Relaxed structures from a DFT study of SiH4 adsorbed on Si-terminated NbSi2(10-12)

They can include metastable forms and reference structures, such as a clean host or a free molecule. Learned potentials proposed many of the starting structures, and made any amorphous part.

A slab (H4Nb27Si61), relaxed in rev-vdW-DF2 with the first 45 atoms held:
92
Lattice="14.3393 0 0 -4.658 10.7008 0 0 0 22.5" pbc="T T F"
Si 10.837 1.617 6
Si 6.56 2.243 6.037
Si -0.275 5.184 6
Si 9.787 5.81 6.037
Si 2.952 8.751 6
Si -1.325 9.377 6.037
Si 13.782 0.504 6.487
Si 2.67 4.071 6.487
Si 5.897 7.638 6.487
Nb 8.364 0.541 6.881
Si 4.105 1.081 6.863
Nb 11.592 4.108 6.881
Si 7.332 4.648 6.863
Nb 0.479 7.674 6.881
Si 10.559 8.215 6.863
Nb 0.284 2.986 7.313
Nb 3.511 6.553 7.313
Nb 6.738 10.12 7.313
Nb 1.702 0.082 7.744
Nb 4.929 3.648 7.744
Nb 8.156 7.215 7.744
Si 9.119 3.031 7.763
Si -1.993 6.598 7.763
Si 1.234 10.165 7.763
Si 12.238 1.901 8.138
Si 1.126 5.468 8.138
Si 4.353 9.035 8.138
Si 6.803 2.023 8.588
Si 2.526 2.649 8.626
Si 10.03 5.59 8.588
Si 5.753 6.216 8.626
Si -1.082 9.157 8.588
Si 8.981 9.783 8.626
Si 9.748 0.911 9.076
Si -1.364 4.478 9.076
Si 1.863 8.045 9.076
Nb 4.331 0.947 9.47
Si 0.071 1.487 9.451
Nb 7.558 4.514 9.47
Si 3.298 5.054 9.451
Nb 10.785 8.081 9.47
Si 6.525 8.621 9.451
Nb 10.589 3.393 9.901
Nb -0.523 6.96 9.901
Nb 2.704 10.526 9.901
Nb 12.009 0.5 10.316
Si 5.079 3.42 10.319
Nb 0.891 4.059 10.311
Si 8.33 7 10.348
Nb 4.119 7.632 10.304
Si -2.801 10.562 10.325
Si 8.218 2.306 10.709
Si 0.333 9.445 10.702
Si 11.444 5.87 10.751
Si 12.834 3.071 11.175
Si 5.938 5.986 11.199
Si 1.73 6.633 11.169
Si 9.164 9.537 11.243
Si 4.948 10.204 11.182
Si 2.727 2.43 11.259
Si 5.702 1.329 11.712
Si 8.929 4.897 11.701
Si -2.166 8.458 11.691
Nb 0.302 1.384 12.04
Nb 3.534 4.946 12.036
Nb 6.745 8.519 12.036
Si 10.478 1.877 12.21
Si -0.63 5.446 12.202
Si 2.585 9.027 12.205
Nb 3.36 0.204 12.415
Nb 6.575 3.777 12.405
Nb 9.821 7.325 12.536
Nb 7.958 0.869 12.859
Si 1.165 3.804 12.949
Si 4.39 7.346 12.94
Nb 0.107 8.031 12.853
Si 12.257 0.2 12.963
Nb 11.178 4.47 12.964
Si 4.196 2.636 13.218
Si 7.311 6.218 13.18
Si -3.681 9.814 13.159
Si 8.879 3.224 13.525
Si 12.803 2.561 13.56
Si 1.725 6.189 13.569
Si -2.06 6.897 13.579
Si 4.886 9.706 13.58
Si 1.04 10.431 13.599
H 9.48 7.577 14.39
H 11.032 4.71 14.87
Si 10.094 6.081 14.933
H 8.864 5.541 15.61
H 10.932 6.719 16.003

A slab (H4Nb27Si61), relaxed in rev-vdW-DF2 with the first 45 atoms held:
92
Lattice="14.3393 0 0 -4.658 10.7008 0 0 0 22.5" pbc="T T F"
Si 10.837 1.617 6
Si 6.56 2.243 6.037
Si -0.275 5.184 6
Si 9.787 5.81 6.037
Si 2.952 8.751 6
Si -1.325 9.377 6.037
Si 13.782 0.504 6.487
Si 2.67 4.071 6.487
Si 5.897 7.638 6.487
Nb 8.364 0.541 6.881
Si 4.105 1.081 6.863
Nb 11.592 4.108 6.881
Si 7.332 4.648 6.863
Nb 0.479 7.674 6.881
Si 10.559 8.215 6.863
Nb 0.284 2.986 7.313
Nb 3.511 6.553 7.313
Nb 6.738 10.12 7.313
Nb 1.702 0.082 7.744
Nb 4.929 3.648 7.744
Nb 8.156 7.215 7.744
Si 9.119 3.031 7.763
Si -1.993 6.598 7.763
Si 1.234 10.165 7.763
Si 12.238 1.901 8.138
Si 1.126 5.468 8.138
Si 4.353 9.035 8.138
Si 6.803 2.023 8.588
Si 2.526 2.649 8.626
Si 10.03 5.59 8.588
Si 5.753 6.216 8.626
Si -1.082 9.157 8.588
Si 8.981 9.783 8.626
Si 9.748 0.911 9.076
Si -1.364 4.478 9.076
Si 1.863 8.045 9.076
Nb 4.331 0.947 9.47
Si 0.071 1.487 9.451
Nb 7.558 4.514 9.47
Si 3.298 5.054 9.451
Nb 10.785 8.081 9.47
Si 6.525 8.621 9.451
Nb 10.589 3.393 9.901
Nb -0.523 6.96 9.901
Nb 2.704 10.526 9.901
Nb 12.005 0.491 10.303
Si 5.077 3.435 10.316
Nb 0.89 4.06 10.309
Si 8.316 6.992 10.322
Nb 4.122 7.648 10.345
Si -2.808 10.552 10.319
Si 8.221 2.307 10.711
Si 11.443 5.869 10.718
Si 0.327 9.426 10.705
Si 2.727 2.436 11.238
Si 12.838 3.058 11.168
Si 5.96 5.996 11.235
Si 1.723 6.624 11.186
Si 4.976 10.233 11.162
Si 9.185 9.563 11.256
Si 5.704 1.35 11.688
Si 8.938 4.9 11.693
Si -2.183 8.461 11.719
Nb 0.313 1.376 12.039
Nb 3.532 4.936 12.044
Nb 6.762 8.517 12.036
Si 10.453 1.908 12.154
Si -0.66 5.457 12.21
Si 2.552 8.999 12.193
Nb 3.342 0.222 12.407
Nb 6.577 3.777 12.394
Nb 9.809 7.335 12.41
Si 12.284 0.226 12.924
Nb 7.981 0.895 12.901
Si 1.148 3.768 12.948
Nb 11.177 4.43 12.873
Nb 0.078 7.99 12.864
Si 4.413 7.279 12.971
Si 4.169 2.639 13.212
Si 7.418 6.204 13.206
Si -3.692 9.765 13.219
Si 0.952 10.37 13.507
Si 12.862 2.635 13.565
Si 8.887 3.318 13.633
Si 1.638 6.104 13.58
Si -2.206 6.848 13.604
Si 4.862 9.561 13.556
H 6.693 0.515 14.39
Si 9.318 0.741 15.133
H 5.298 9.781 15.153
H 10.655 1.317 15.483
H 8.571 0.449 16.398
